Relaxed surfaces of SnMgTl2Te4 (I-42m)

Miller indices refer to the conventional cell with roughly a = 8.4 Å, c = 7.1 Å. A slab's termination, or an adsorbate's site, needn't be the most stable one. Unless it was free, the lattice is the bulk crystal's, which may come from another functional.

A (110) slab (3 Mg, 3 Sn, 12 Te and 6 Tl atoms), relaxed in r2SCAN+rVV10:
24
Lattice="7.0171 0 0 -3.3627 6.1589 0 0 0 32.5041" pbc="T T F"
Tl -0.832 4.562 7.581
Te 0.978 1.568 8.026
Mg 6.977 0.061 10.179
Sn 1.861 3.027 10.186
Te 0.854 5.623 10.157
Te 4.582 3.541 10.27
Te 0.932 1.576 12.363
Tl -0.765 4.644 13.218
Tl 4.418 1.547 13.257
Te 2.778 4.658 14.096
Sn 0.016 0.003 16.252
Te 2.761 0.427 16.252
Te -0.958 2.604 16.252
Mg 1.827 3.097 16.252
Te 2.778 4.658 18.409
Tl 4.418 1.547 19.247
Tl -0.765 4.644 19.286
Te 0.932 1.576 20.141
Te 4.582 3.541 22.234
Mg 6.977 0.061 22.325
Sn 1.861 3.027 22.318
Te 0.854 5.623 22.347
Te 0.978 1.568 24.478
Tl -0.832 4.562 24.923

A (110) slab (3 Mg, 3 Sn, 12 Te and 6 Tl atoms), relaxed in r2SCAN+rVV10 with the first 12 atoms held:
24
Lattice="7.0171 0 0 -3.3627 6.1589 0 0 0 31.6431" pbc="T T F"
Te 0.935 1.575 12.374
Tl 4.422 1.54 13.235
Tl -0.768 4.619 13.235
Te 2.762 4.654 14.096
Sn 0 0 16.252
Te 2.747 0.404 16.252
Te -0.962 2.605 16.252
Mg 1.827 3.079 16.252
Te 2.762 4.654 18.408
Tl 4.422 1.54 19.269
Tl -0.768 4.619 19.269
Te 0.935 1.575 20.13
Tl 4.577 1.671 7.516
Tl -0.727 4.818 7.516
Te 0.979 1.65 7.916
Te 4.697 3.626 10.079
Te 0.931 5.86 10.079
Mg 0.077 0.13 10.16
Sn 1.858 3.132 10.217
Te 4.599 3.518 22.194
Te 0.884 5.723 22.194
Sn 1.855 3.126 22.254
Mg 0.026 0.044 22.361
Te 0.994 1.675 24.395

A (100) slab (3 Mg, 3 Sn, 12 Te and 6 Tl atoms), relaxed in r2SCAN+rVV10:
24
Lattice="7.1615 0 0 0 8.5344 0 0 0 25.9839" pbc="T T F"
Te 1.733 1.561 7.2
Te 5.429 6.973 7.2
Sn 0 0 8.646
Mg 3.581 0 8.64
Tl 0 4.267 8.86
Tl 3.581 4.267 8.886
Te 5.416 1.516 10.228
Te 1.746 7.018 10.228
Te 1.833 2.746 11.46
Te 5.329 5.788 11.46
Tl 0 0 12.992
Tl 3.581 0 12.992
Mg 0 4.267 12.992
Sn 3.581 4.267 12.992
Te 5.329 2.746 14.524
Te 1.833 5.788 14.524
Te 1.746 1.516 15.756
Te 5.416 7.018 15.756
Tl 0 4.267 17.124
Tl 3.581 4.267 17.098
Sn 0 0 17.337
Mg 3.581 0 17.344
Te 5.429 1.561 18.784
Te 1.733 6.973 18.784

A (310) slab (4 Mg, 4 Sn, 16 Te and 8 Tl atoms), relaxed in r2SCAN+rVV10 with the first 12 atoms held:
32
Lattice="7.1615 0 0 -3.5807 13.494 0 0 0 26.3538" pbc="T T F"
Te -1.831 7.132 11.057
Mg 0 0 11.827
Sn 3.581 0 11.827
Te 1.749 6.362 12.598
Te 1.831 1.929 12.792
Tl 0 9.446 13.177
Tl 3.581 9.446 13.177
Te 5.412 3.469 13.562
Te 1.749 12.53 13.756
Sn 0 5.398 14.526
Mg 3.581 5.398 14.526
Te -1.831 11.76 15.296
Te -1.763 8.944 7.173
Tl -0.09 11.744 8.048
Te 1.909 6.061 8.176
Sn 3.611 8.058 9.044
Mg 0.045 7.972 9.074
Te 5.297 0.973 9.912
Te 1.839 9.938 10.087
Tl 3.674 4.116 10.639
Tl 0.091 4.289 10.562
Te -1.751 11.572 10.866
Te -1.763 7.342 15.426
Tl 0.085 1.313 15.694
Tl 3.646 1.097 15.796
Te 1.844 8.927 16.311
Te 1.736 4.447 16.45
Mg -0.044 10.792 17.346
Sn 3.531 10.927 17.268
Te 1.763 12.835 18.157
Tl 3.722 7.06 18.284
Te -1.958 9.958 19.198
